Relaxed crystal structures

Ca3B2N4 (Cmce), relaxed in r2SCAN:
{"group": "Cmce", "cell": {"a": 10.195, "b": 7.307, "c": 20.921}, "sites": [["Ca", "8f", 0, 0.2628, 0.1208], ["Ca", "4b", 0, 0.5, 0], ["Ca", "8f", 0, 0.0339, 0.2544], ["Ca", "16g", 0.2462, 0.0233, 0.1227], ["B", "8f", 0, 0.7715, 0.13], ["B", "8e", 0.25, 0.2854, 0.25], ["B", "8c", 0.25, 0.25, 0], ["N", "8f", 0, 0.5899, 0.1214], ["N", "8f", 0, 0.9496, 0.1432], ["N", "16g", 0.1584, 0.2853, 0.2044], ["N", "16g", 0.1787, 0.2915, 0.0515]]}

CaSiN2 (Pbca), relaxed in r2SCAN:
{"group": "Pbca", "cell": {"a": 5.121, "b": 10.196, "c": 14.788}, "sites": [["Ca", "8c", 0.741, 0.009, 0.0651], ["Ca", "8c", 0.8479, 0.2742, 0.1875], ["Si", "8c", 0.2273, 0.0163, 0.188], ["Si", "8c", 0.3163, 0.2699, 0.0627], ["N", "8c", 0.6485, 0.277, 0.0354], ["N", "8c", 0.1952, 0.4267, 0.0909], ["N", "8c", 0.0948, 0.4767, 0.2844], ["N", "8c", 0.2765, 0.1799, 0.1618]]}

Ca3B2N4 (Pm-3m), relaxed in r2SCAN:
{"group": "Pm-3m", "cell": {"a": 7.247}, "sites": [["Ca", "1a", 0, 0, 0], ["Ca", "8g", 0.2638, 0.2638, 0.2638], ["B", "3d", 0.5, 0, 0], ["B", "3c", 0, 0.5, 0.5], ["N", "6e", 0.317, 0, 0], ["N", "6f", 0.1837, 0.5, 0.5]]}

Ca3B2N4 (R-3), relaxed in r2SCAN:
{"group": "R-3", "cell": {"a": 10.315, "c": 12.358}, "sites": [["Ca", "3a", 0, 0, 0], ["Ca", "6c", 0, 0, 0.2614], ["Ca", "18f", 0.6417, 0.8173, 0.087], ["B", "9d", 0.5, 0, 0.5], ["B", "9e", 0.5, 0, 0], ["N", "18f", 0.2127, 0.1379, 0.1089], ["N", "18f", 0.791, 0.9006, 0.3925]]}
